Relaxed structures from a DFT study of an O vacancy in amorphous InGaZnO4

They can include metastable forms and reference structures, such as a clean host or a free molecule. Learned potentials proposed many of the starting structures, and made any amorphous part.

A periodic cell (Ga24In24O95Zn24, charge +2), relaxed in r2SCAN:
167
Lattice="12.9342 0 0 0 12.9342 0 0 0 12.9342" pbc="T T T"
O 8.305 10.763 0.006
O 11.683 8.531 0.145
O 0.405 11.349 0.108
In 7.715 8.784 0.299
In 10.143 11.846 0.344
O 5.253 11.288 0.43
O 12.128 3.489 0.51
In 10.177 4.163 0.72
O 8.193 5.293 0.922
O 10.905 6.125 0.857
O 1.197 6.354 0.87
O 8.82 2.581 0.986
Zn 4.113 3.769 1.023
O 2.559 9.556 1.038
Zn 7.141 3.604 1.209
Zn 6.988 11.466 1.332
O 10.962 0.413 1.496
O 4.502 7.525 1.455
Ga 1.544 11.034 1.548
Zn 2.083 1.452 1.563
In 4.564 9.779 1.703
O 2.682 12.508 1.679
Zn 12.119 2.024 1.777
Ga 10.845 8.829 1.796
Zn 12.483 6.203 1.935
In 2.403 7.6 1.91
O 9.091 8.158 1.871
O 6.635 9.532 2.002
O 10.494 10.613 2.213
O 7.878 12.821 2.214
Ga 8.692 6.414 2.293
O 5.633 4.022 2.362
O 3.015 2.94 2.49
In 9.363 1.346 2.74
O 0.455 1.016 2.82
O 10.675 3.066 2.791
Zn 11.954 12.279 2.901
O 5.205 0.635 3.044
In 5.166 6.027 2.97
O 0.447 10.927 3.008
O 11.923 7.945 3.061
O 3.032 5.91 3.175
Ga 3.681 12.559 3.229
O 7.104 6.69 3.316
Zn 4.87 2.511 3.396
O 0.018 5.045 3.375
O 4.11 10.795 3.51
In 1.858 4.204 3.697
O 2.448 8.612 3.727
Zn 7.239 8.742 3.704
Ga 6.859 0.082 3.832
O 9.597 5.851 3.799
O 7.778 1.672 4.179
O 10.416 12.911 4.151
In 0.44 9.292 4.319
In 11.295 4.244 4.361
In 9.623 10.911 4.378
O 7.446 11.282 4.439
O 2.789 0.499 4.631
Ga 0.968 1.048 4.574
In 10.624 7.585 4.821
O 8.877 8.847 4.88
O 0.93 2.832 5.009
Zn 7.88 5.673 4.968
Zn 2.586 6.81 4.971
O 5.741 9.014 5
Ga 3.528 9.716 4.974
O 5.024 6.064 5.12
O 11.46 9.714 5.145
O 5.029 2.873 5.335
O 0.875 7.6 5.623
O 6.013 0.105 5.73
O 12.843 0.078 5.698
O 2.626 4.833 5.776
O 11.184 5.765 5.815
Ga 6.226 10.821 5.783
O 1.775 10.163 5.908
O 10.995 2.868 5.957
Ga 4.467 4.547 6
In 7.079 2.123 6.1
O 8.012 4.099 6.077
In 10.82 0.661 6.197
In 4.128 0.929 6.232
Ga 5.386 7.622 6.219
O 3.502 8.126 6.19
O 4.412 10.873 6.227
O 7.224 6.858 6.375
O 9.969 11.516 6.463
Zn 0.921 11.765 6.741
Zn 8.232 8.493 6.781
In 1.349 3.459 6.94
Ga 9.581 3.567 6.91
In 12.688 6.562 6.981
Ga 11.151 9.978 7.025
O 10.885 8.034 7.105
O 8.915 1.782 7.165
Ga 1.939 8.705 7.193
O 7.18 10.124 7.271
O 3.236 2.515 7.543
O 2.702 12.634 7.481
O 5.293 4.676 7.68
Zn 8.618 11.337 7.847
O 12.603 10.769 7.867
Ga 3.661 11.117 7.905
O 5.798 1.707 7.951
O 0.605 1.855 8.027
O 0.265 4.837 8.008
O 5.468 7.721 8.155
O 0.908 7.675 8.312
O 9.761 4.747 8.407
In 6.838 6.117 8.359
Zn 10.128 6.693 8.357
O 10.96 0.557 8.547
Ga 4.741 3.116 8.496
O 2.801 9.663 8.597
Zn 2.24 1.096 8.716
O 8.422 7.606 8.66
O 10.085 10.25 8.751
Zn 6.063 0.139 9.012
Zn 9.138 1.218 9.031
O 5.114 11.413 8.954
O 7.958 12.608 9.123
In 5.978 9.461 9.155
Ga 12.365 1.503 9.346
In 11.569 11.559 9.54
Zn 12.826 4.715 9.825
Zn 12.887 7.802 9.934
Ga 9.094 4.309 10.092
O 10.981 7.439 10.144
O 7.318 5.131 10.217
In 9.367 8.866 10.159
O 8.903 2.557 10.338
O 4.494 3.414 10.257
O 0.008 12.921 10.266
O 7.576 9.895 10.388
O 2.534 1.296 10.537
O 12.334 2.965 10.483
In 2.721 9.275 10.735
O 0.662 9.293 10.904
O 4.798 9.503 10.978
O 0.089 6.138 11.097
In 7.853 11.807 11.102
O 5.877 12.753 11.16
Ga 3.13 2.804 11.342
Zn 5.922 4.199 11.332
O 2.908 11.36 11.329
O 10.98 10.773 11.471
O 9.848 5.121 11.566
Ga 4.717 11.289 11.594
O 3.039 7.232 11.708
In 1.467 12.765 11.728
O 9.234 0.172 11.847
O 1.812 4.082 11.762
Zn 7.963 6.128 11.986
Ga 10.84 6.869 12.048
O 9.123 7.782 11.969
Zn 8.49 1.898 12.123
Ga 0.271 2.971 12.118
Ga 1.652 5.991 12.066
Ga 12.489 9.934 12.202
Zn 5.435 1.262 12.329
O 6.45 7.372 12.291
O 6.662 2.733 12.393
Ga 4.706 6.911 12.575
O 4.71 5.068 12.654
O 0.964 1.473 12.903
O 3.85 2.129 12.909

A periodic cell (Ga24In24O95Zn24, charge +2), relaxed in HSE06:
167
Lattice="12.9342 0 0 0 12.9342 0 0 0 12.9342" pbc="T T T"
O 8.291 10.757 0.004
O 11.648 8.556 0.148
O 0.436 11.337 0.107
In 7.713 8.788 0.32
In 10.128 11.839 0.331
O 12.081 3.438 0.486
O 5.258 11.261 0.453
In 10.162 4.164 0.694
O 10.919 6.109 0.828
O 1.206 6.392 0.846
O 8.197 5.29 0.926
O 8.817 2.585 0.979
Zn 4.097 3.761 1.01
O 2.582 9.556 1.07
Zn 7.133 3.608 1.19
Zn 6.998 11.463 1.355
O 10.919 0.39 1.505
O 4.507 7.519 1.475
Zn 2.045 1.44 1.584
Ga 1.552 11.025 1.556
In 4.579 9.768 1.725
O 2.67 12.506 1.706
Zn 12.063 2.011 1.79
Ga 10.829 8.835 1.808
Zn 12.495 6.204 1.915
In 2.414 7.603 1.909
O 9.085 8.127 1.866
O 6.643 9.522 2.021
O 10.457 10.607 2.224
O 5.615 4.024 2.346
Ga 8.681 6.391 2.307
O 7.839 12.828 2.265
O 2.989 2.945 2.482
In 9.331 1.343 2.746
O 0.417 1.014 2.826
O 10.641 3.059 2.8
Zn 11.924 12.26 2.897
In 5.152 6.01 2.973
O 0.427 10.905 2.994
O 5.187 0.64 3.082
O 11.908 7.943 3.058
O 3.021 5.909 3.169
Ga 3.679 12.549 3.238
O 0.004 4.999 3.332
O 7.092 6.647 3.32
Zn 4.85 2.524 3.394
O 4.097 10.781 3.513
In 1.849 4.21 3.69
O 2.425 8.612 3.722
Zn 7.266 8.675 3.687
O 9.586 5.849 3.813
Ga 6.839 0.117 3.891
O 7.783 1.696 4.198
O 10.394 12.899 4.165
In 11.276 4.254 4.344
In 0.426 9.288 4.314
In 9.607 10.915 4.408
O 7.438 11.332 4.517
O 2.764 0.485 4.624
Ga 0.949 1.048 4.57
In 10.631 7.589 4.818
O 8.889 8.842 4.875
O 0.974 2.824 5.009
Zn 7.884 5.648 4.988
Zn 2.59 6.822 4.967
O 5.792 8.968 4.997
Ga 3.477 9.733 4.971
O 4.992 6.083 5.114
O 11.462 9.695 5.156
O 5.004 2.92 5.324
O 0.88 7.618 5.616
O 12.827 0.1 5.712
O 5.989 0.241 5.762
O 2.609 4.845 5.768
O 11.229 5.791 5.774
Ga 6.246 10.688 5.774
O 10.995 2.883 5.936
O 1.769 10.177 5.902
Ga 4.444 4.569 6.001
In 7.08 2.136 6.125
O 8.018 4.085 6.113
In 10.804 0.665 6.189
In 4.098 0.98 6.183
Ga 5.38 7.613 6.222
O 3.504 8.154 6.18
O 4.445 10.861 6.193
O 7.211 6.832 6.389
O 9.98 11.498 6.477
Zn 0.909 11.78 6.749
Zn 8.247 8.45 6.787
In 1.364 3.455 6.927
Ga 9.595 3.551 6.919
In 12.708 6.572 6.961
Ga 11.157 9.966 7.035
O 8.953 1.76 7.149
O 10.873 8.023 7.116
Ga 1.941 8.723 7.191
O 7.204 10.083 7.279
O 3.267 2.512 7.53
O 2.721 12.642 7.453
O 5.257 4.716 7.681
O 12.597 10.773 7.872
Ga 3.683 11.131 7.863
Zn 8.625 11.316 7.862
O 5.895 1.797 8.026
O 0.637 1.877 8.04
O 0.296 4.849 7.965
O 5.476 7.742 8.152
O 0.884 7.712 8.288
O 9.784 4.728 8.414
In 6.811 6.126 8.369
Zn 10.143 6.673 8.38
Ga 4.756 3.142 8.497
O 10.981 0.557 8.563
O 2.812 9.691 8.58
Zn 2.268 1.094 8.706
O 8.429 7.566 8.668
O 10.102 10.238 8.773
O 5.141 11.426 8.895
Zn 6.086 0.15 8.969
Zn 9.149 1.214 9.028
In 5.971 9.482 9.15
O 7.973 12.603 9.126
Ga 12.395 1.491 9.345
In 11.572 11.563 9.54
Zn 12.908 4.678 9.789
Zn 12.907 7.789 9.947
Ga 9.077 4.312 10.087
In 9.346 8.844 10.134
O 4.448 3.447 10.245
O 7.299 5.129 10.2
O 10.988 7.444 10.187
O 0.038 12.901 10.242
O 8.937 2.56 10.335
O 7.585 9.904 10.351
O 2.545 1.281 10.532
O 12.386 2.953 10.476
In 2.728 9.297 10.715
O 0.683 9.276 10.928
O 0.201 6.118 11.011
O 4.795 9.53 10.951
In 7.836 11.798 11.095
O 5.873 12.727 11.171
Ga 3.121 2.788 11.342
Zn 5.889 4.194 11.318
O 2.911 11.36 11.349
O 11.018 10.821 11.489
O 9.799 5.139 11.565
Ga 4.713 11.286 11.629
O 3.069 7.247 11.709
In 1.468 12.759 11.721
O 1.825 4.068 11.811
O 9.193 0.154 11.863
Zn 7.944 6.136 11.985
O 9.092 7.809 11.961
Zn 8.499 1.904 12.113
Ga 0.278 2.965 12.129
Ga 1.693 5.994 12.054
Ga 10.781 6.909 12.068
Ga 12.499 9.937 12.205
Zn 5.454 1.267 12.308
O 6.449 7.391 12.319
O 6.668 2.742 12.369
Ga 4.712 6.915 12.589
O 4.713 5.08 12.66
O 0.984 1.465 12.889
O 3.873 2.129 12.89

A periodic cell (Ga24In24O95Zn24, charge +2), relaxed in r2SCAN:
167
Lattice="12.9342 0 0 0 12.9342 0 0 0 12.9342" pbc="T T T"
O 0.936 1.476 0.013
O 0.389 11.34 0.13
O 11.673 8.524 0.156
In 7.709 8.801 0.317
In 10.091 11.843 0.303
O 12.111 3.498 0.509
O 5.168 11.246 0.559
In 10.158 4.151 0.685
O 8.183 5.287 0.902
O 10.866 6.125 0.89
O 1.175 6.342 0.875
O 8.802 2.565 0.979
Zn 4.099 3.767 1.04
O 2.549 9.526 1.066
Zn 7.129 3.607 1.183
Zn 6.942 11.47 1.307
O 10.925 0.399 1.471
O 4.494 7.497 1.491
Zn 2.053 1.448 1.604
Ga 1.541 11.009 1.553
O 2.664 12.506 1.697
Zn 12.089 2.011 1.754
Ga 10.842 8.83 1.81
In 4.561 9.701 1.781
Zn 12.467 6.177 1.941
In 2.381 7.57 1.926
O 9.087 8.158 1.888
O 6.65 9.518 2.043
O 10.475 10.614 2.217
O 7.845 12.827 2.2
Ga 8.73 6.393 2.268
O 5.638 3.998 2.37
O 3.023 2.915 2.517
In 9.352 1.35 2.738
O 0.405 1.014 2.831
O 10.651 3.061 2.782
Zn 11.919 12.251 2.86
In 5.17 6.001 2.983
O 0.439 10.921 3.015
O 11.926 7.939 3.064
O 3.027 5.883 3.19
Ga 3.643 12.507 3.248
O 5.171 0.602 3.31
O 7.127 6.638 3.308
Zn 4.876 2.525 3.423
O 0.021 5.013 3.376
O 4.08 10.757 3.541
In 1.861 4.185 3.725
O 2.436 8.586 3.74
Zn 7.279 8.659 3.689
Ga 6.902 0.081 3.814
O 9.622 5.858 3.792
O 10.385 12.909 4.142
O 7.752 1.658 4.231
In 11.267 4.261 4.342
In 0.432 9.281 4.321
In 9.628 10.908 4.399
O 2.708 0.421 4.63
Ga 0.905 1.024 4.584
O 7.407 11.379 4.558
In 10.636 7.588 4.834
O 8.88 8.86 4.884
Zn 7.903 5.68 4.971
Zn 2.582 6.807 4.988
O 5.788 8.967 4.993
Ga 3.468 9.714 5
O 1.026 2.789 5.055
O 5.011 6.078 5.122
O 11.464 9.7 5.153
O 5.006 2.907 5.355
O 0.868 7.594 5.63
O 12.8 0.066 5.726
O 2.617 4.844 5.817
O 11.186 5.768 5.821
Ga 6.224 10.681 5.797
O 11.06 2.89 5.942
O 1.758 10.162 5.922
Ga 4.457 4.576 6.031
O 8.086 4.119 6.071
O 5.976 0.222 6.211
In 10.793 0.673 6.205
In 4.029 0.966 6.154
In 7.093 2.201 6.164
Ga 5.389 7.612 6.236
O 3.502 8.133 6.203
O 4.422 10.857 6.21
O 7.231 6.85 6.387
O 9.994 11.5 6.462
Zn 8.268 8.461 6.811
Zn 0.91 11.777 6.773
Ga 9.655 3.588 6.911
In 1.396 3.443 6.984
In 12.699 6.546 6.989
Ga 11.173 9.967 7.038
O 9.007 1.786 7.131
O 10.88 8.03 7.115
Ga 1.942 8.718 7.223
O 7.205 10.085 7.285
O 2.675 12.625 7.478
O 3.345 2.47 7.595
O 5.255 4.768 7.703
Zn 8.654 11.301 7.843
O 12.618 10.753 7.892
Ga 3.687 11.145 7.902
O 0.282 4.826 8.017
O 0.669 1.844 8.065
O 6.214 2.044 8.181
O 5.478 7.759 8.163
Zn 6.192 0.105 8.314
O 0.908 7.68 8.322
O 9.812 4.752 8.422
In 6.835 6.146 8.386
Zn 10.15 6.699 8.396
Ga 4.842 3.161 8.537
O 10.98 0.558 8.562
O 2.829 9.687 8.607
O 8.44 7.596 8.687
Zn 2.307 1.073 8.759
O 10.106 10.237 8.754
O 5.172 11.498 8.888
Zn 9.128 1.241 9.018
O 7.965 12.617 9.04
In 5.96 9.513 9.163
Ga 12.39 1.495 9.356
In 11.562 11.568 9.548
Zn 12.827 4.71 9.832
Zn 12.889 7.803 9.948
Ga 9.109 4.318 10.095
O 7.331 5.141 10.23
O 10.983 7.461 10.175
In 9.368 8.89 10.184
O 4.442 3.513 10.265
O 0.006 12.912 10.293
O 9.004 2.565 10.356
O 7.584 9.92 10.36
O 12.359 2.959 10.491
O 2.506 1.315 10.582
In 2.722 9.297 10.751
O 0.666 9.289 10.922
O 4.795 9.556 10.984
In 7.763 11.861 11.027
O 0.101 6.137 11.091
Zn 5.908 4.22 11.332
O 5.853 12.697 11.328
Ga 3.131 2.827 11.353
O 2.885 11.364 11.386
O 10.968 10.753 11.474
O 9.86 5.14 11.569
O 3.041 7.241 11.732
Ga 4.685 11.299 11.712
O 9.204 0.16 11.792
O 1.812 4.089 11.808
In 1.45 12.775 11.765
Zn 7.944 6.145 11.98
O 9.107 7.794 11.987
Zn 8.488 1.892 12.101
Ga 0.276 2.977 12.133
Ga 1.652 5.996 12.072
Ga 10.82 6.883 12.072
Ga 12.482 9.929 12.21
Zn 5.438 1.295 12.297
O 6.435 7.398 12.304
O 6.674 2.757 12.361
Ga 4.702 6.913 12.596
O 4.725 5.077 12.696
O 3.859 2.147 12.914
O 8.249 10.786 12.914

A periodic cell (Ga24In24O95Zn24, charge +2), relaxed in HSE06:
167
Lattice="12.9342 0 0 0 12.9342 0 0 0 12.9342" pbc="T T T"
O 0.425 11.333 0.131
O 11.643 8.556 0.158
In 7.713 8.805 0.336
In 10.085 11.843 0.287
O 12.067 3.442 0.487
O 5.179 11.225 0.569
In 10.149 4.163 0.666
O 10.901 6.111 0.845
O 8.192 5.292 0.92
O 1.191 6.383 0.855
O 8.81 2.579 0.977
Zn 4.092 3.76 1.03
O 2.574 9.528 1.098
Zn 7.129 3.617 1.174
Zn 6.958 11.466 1.311
O 10.893 0.376 1.48
O 4.504 7.497 1.51
Zn 2.029 1.431 1.619
Ga 1.553 11.005 1.564
O 2.664 12.501 1.736
Zn 12.047 1.999 1.772
Ga 10.831 8.839 1.82
In 4.575 9.704 1.801
Zn 12.484 6.188 1.924
In 2.4 7.576 1.928
O 9.088 8.131 1.874
O 6.658 9.515 2.053
O 10.446 10.609 2.236
O 7.812 12.849 2.214
Ga 8.699 6.388 2.296
O 5.625 4.003 2.364
O 3.004 2.917 2.514
In 9.333 1.346 2.742
O 0.383 1.007 2.837
O 10.629 3.047 2.803
Zn 11.899 12.231 2.86
In 5.157 5.991 2.99
O 0.425 10.894 3.004
O 11.912 7.937 3.062
O 3.021 5.881 3.182
O 5.162 0.603 3.342
O 0.007 4.973 3.334
O 7.106 6.627 3.322
Ga 3.646 12.502 3.276
Zn 4.856 2.53 3.422
O 4.08 10.749 3.553
In 1.852 4.19 3.713
O 2.432 8.586 3.74
Zn 7.279 8.645 3.696
Ga 6.893 0.088 3.838
O 9.606 5.861 3.805
O 7.755 1.654 4.25
O 10.366 12.898 4.155
In 11.262 4.261 4.335
In 0.429 9.273 4.32
In 9.625 10.903 4.422
O 2.702 0.428 4.642
Ga 0.898 1.03 4.583
O 7.404 11.389 4.58
In 10.641 7.589 4.83
O 8.89 8.853 4.882
O 1.035 2.792 5.042
Zn 7.902 5.67 4.991
Zn 2.584 6.809 4.984
O 5.801 8.953 5.003
Ga 3.452 9.714 5.004
O 4.988 6.087 5.121
O 11.469 9.682 5.163
O 5.001 2.923 5.351
O 0.867 7.591 5.603
O 12.793 0.087 5.734
O 2.613 4.837 5.795
O 11.22 5.786 5.785
Ga 6.228 10.652 5.796
O 11.044 2.897 5.931
O 1.753 10.159 5.923
Ga 4.447 4.582 6.028
In 4.024 0.991 6.147
O 8.085 4.103 6.08
O 5.957 0.258 6.216
In 10.786 0.673 6.196
In 7.092 2.203 6.169
Ga 5.38 7.61 6.24
O 3.497 8.141 6.206
O 4.431 10.842 6.207
O 7.213 6.834 6.402
O 10.003 11.485 6.473
Zn 8.256 8.445 6.807
Zn 0.903 11.783 6.773
Ga 9.649 3.572 6.917
In 1.399 3.443 6.96
In 12.713 6.557 6.964
Ga 11.179 9.955 7.046
O 9.015 1.773 7.127
O 10.877 8.02 7.123
Ga 1.951 8.733 7.228
O 7.213 10.077 7.283
O 2.683 12.63 7.469
O 3.346 2.479 7.579
O 5.233 4.784 7.702
O 12.609 10.762 7.894
Ga 3.692 11.154 7.888
Zn 8.662 11.285 7.86
O 0.31 4.842 7.971
O 0.677 1.872 8.068
O 6.211 2.065 8.176
O 5.484 7.779 8.165
Zn 6.205 0.118 8.302
O 0.879 7.714 8.291
O 9.807 4.74 8.421
In 6.807 6.158 8.396
Zn 10.156 6.685 8.405
Ga 4.835 3.173 8.528
O 10.992 0.56 8.576
O 2.833 9.702 8.607
Zn 2.308 1.083 8.747
O 8.441 7.572 8.685
O 10.121 10.229 8.775
O 5.179 11.502 8.863
Zn 9.137 1.238 9.021
O 7.97 12.618 9.041
In 5.953 9.534 9.159
Ga 12.408 1.49 9.355
In 11.568 11.575 9.547
Zn 12.912 4.677 9.794
Zn 12.909 7.795 9.956
Ga 9.083 4.323 10.088
O 7.306 5.145 10.213
O 10.989 7.461 10.208
In 9.346 8.866 10.154
O 4.42 3.508 10.254
O 7.593 9.935 10.321
O 0.032 12.902 10.268
O 9.014 2.572 10.351
O 12.408 2.954 10.486
O 2.519 1.301 10.573
In 2.731 9.311 10.747
O 0.686 9.272 10.948
O 0.216 6.121 11.005
O 4.795 9.572 10.966
In 7.755 11.856 11.02
Zn 5.882 4.212 11.321
O 5.858 12.677 11.345
Ga 3.126 2.808 11.355
O 2.89 11.362 11.405
O 11.013 10.81 11.491
O 9.801 5.159 11.568
O 3.074 7.253 11.737
Ga 4.685 11.292 11.733
O 9.17 0.151 11.803
In 1.453 12.77 11.752
O 1.83 4.075 11.853
Zn 7.935 6.152 11.984
O 9.083 7.824 11.973
Zn 8.5 1.904 12.099
Ga 0.285 2.971 12.145
Ga 1.693 5.998 12.064
Ga 10.77 6.925 12.085
Ga 12.495 9.938 12.216
Zn 5.461 1.299 12.289
O 6.442 7.411 12.334
O 6.682 2.768 12.352
Ga 4.714 6.917 12.613
O 4.73 5.086 12.697
O 0.963 1.468 12.932
O 3.883 2.146 12.901
O 8.251 10.777 12.908

A periodic cell (Ga24In24O95Zn24), relaxed in r2SCAN:
167
Lattice="12.9342 0 0 0 12.9342 0 0 0 12.9342" pbc="T T T"
O 1.108 1.396 0.024
O 0.461 11.26 0.075
O 12.083 3.289 0.238
O 2.013 4.387 0.183
O 11.594 8.58 0.216
In 7.768 8.732 0.285
In 10.204 11.842 0.296
O 5.312 11.256 0.463
In 10.217 4.102 0.638
O 8.26 5.24 0.844
O 8.832 2.54 0.934
Zn 3.837 3.769 0.886
O 0.973 6.927 0.89
O 10.887 6.085 0.973
Zn 7.12 3.607 1.095
O 2.655 9.52 1.181
Zn 7.068 11.438 1.287
O 10.973 0.404 1.464
Ga 1.604 11.002 1.506
Zn 2.183 1.335 1.613
O 4.576 7.509 1.583
Zn 12.144 1.99 1.661
In 4.659 9.761 1.778
O 2.77 12.418 1.762
O 9.127 8.114 1.858
Ga 10.816 8.888 1.861
Zn 12.485 6.312 2.037
O 6.718 9.535 1.988
In 2.472 7.588 2.062
Ga 8.85 6.319 2.227
O 10.506 10.665 2.246
O 7.905 12.814 2.178
O 5.648 3.89 2.32
O 3.063 2.813 2.549
In 9.37 1.368 2.69
O 10.734 3.069 2.727
O 0.455 1.016 2.783
In 5.259 5.883 2.894
Zn 11.954 12.319 2.882
O 0.479 11.01 2.962
O 5.191 0.476 3.13
O 11.902 8.013 3.139
O 3.094 5.87 3.206
O 7.225 6.591 3.208
Zn 4.913 2.406 3.325
O 0.036 5.034 3.377
Ga 3.677 12.388 3.358
Zn 7.356 8.63 3.602
In 1.901 4.16 3.656
O 4.015 10.594 3.651
Ga 6.892 0.001 3.804
O 9.718 5.828 3.818
O 2.157 8.459 3.928
O 10.414 12.932 4.122
O 7.801 1.571 4.19
In 0.363 9.422 4.248
In 11.261 4.306 4.346
In 9.612 10.942 4.34
O 7.478 11.274 4.436
Ga 0.965 1.063 4.522
O 2.738 0.367 4.703
O 8.967 8.913 4.672
Zn 7.73 5.585 4.925
In 10.612 7.617 4.862
O 0.965 2.819 5
O 5.446 5.812 5.027
O 6.032 8.941 5.011
Zn 2.548 6.64 5.107
Ga 3.401 9.508 5.143
O 11.553 9.808 5.208
O 5.126 2.673 5.313
O 12.808 0.085 5.624
O 2.883 4.615 5.67
Ga 6.253 10.718 5.775
O 5.985 12.838 5.796
O 10.988 2.884 5.873
Ga 4.7 4.407 5.92
O 3.741 7.861 5.947
O 8.029 3.987 5.98
O 11.267 5.918 6.023
O 1.656 10.052 6.024
In 7.111 2.005 6.101
Ga 5.572 7.528 6.15
In 10.792 0.671 6.153
In 4.166 0.832 6.242
O 4.425 10.589 6.325
O 7.406 6.814 6.411
In 0.382 6.422 6.533
O 9.974 11.539 6.464
Zn 1.015 11.923 6.62
Zn 8.35 8.498 6.735
In 1.56 3.358 6.913
Ga 9.565 3.491 6.877
O 10.352 8.295 6.96
Ga 11.088 10.045 7.041
O 8.977 1.681 7.12
O 7.272 10.08 7.273
O 2.732 12.507 7.457
O 3.344 2.343 7.583
O 5.41 4.576 7.635
Zn 10.158 6.477 7.772
Ga 1.153 9.417 7.763
O 0.727 4.903 7.926
O 12.719 10.767 7.874
Zn 8.647 11.308 7.879
O 5.938 1.645 7.968
O 0.687 1.776 7.99
Ga 3.694 11.005 7.96
O 5.582 7.681 8.108
O 0.284 7.884 8.082
O 9.8 4.632 8.324
In 6.932 6.051 8.441
O 11.002 0.525 8.503
Ga 4.858 3.046 8.478
O 8.612 7.337 8.722
Zn 2.229 0.961 8.754
O 2.628 9.754 8.796
O 10.204 10.302 8.813
Zn 9.156 1.199 9.035
O 5.164 11.333 8.952
Zn 6.072 0.079 9.051
In 6.075 9.388 9.144
O 7.99 12.588 9.125
Ga 12.34 1.622 9.271
In 11.588 11.663 9.609
Zn 0.444 4.47 9.747
O 11.813 3.241 9.919
Zn 0.08 7.514 9.96
In 9.494 8.668 10.048
Ga 10.105 3.993 10.074
O 4.51 3.282 10.222
O 0.053 0.128 10.255
O 8.987 2.581 10.295
O 7.055 5.208 10.305
O 7.738 9.81 10.289
O 3.009 0.706 10.432
O 11.186 7.506 10.467
O 1.497 3.094 10.721
O 0.726 9.131 10.914
O 4.878 9.493 10.948
O 0.594 5.95 10.965
In 2.791 9.187 10.971
Ga 3.166 2.406 11.11
In 7.929 11.71 11.067
O 5.952 12.661 11.169
Zn 5.869 4.144 11.337
O 11.11 10.832 11.5
O 10.009 5.077 11.561
O 2.93 11.194 11.639
Ga 4.761 11.251 11.626
In 1.513 12.708 11.713
O 9.27 0.138 11.788
Zn 7.976 6.029 11.789
O 3.152 7.25 11.927
O 9.083 7.699 11.946
Zn 8.512 1.89 12.041
Ga 10.775 6.907 12.194
Ga 12.53 9.821 12.174
Zn 5.47 1.193 12.323
O 6.686 2.642 12.333
O 6.494 7.393 12.325
Ga 0.775 3.153 12.429
Ga 1.728 6.065 12.369
Ga 4.821 6.869 12.691
O 3.847 2.051 12.8
O 4.902 5.05 12.808
O 8.388 10.714 12.915
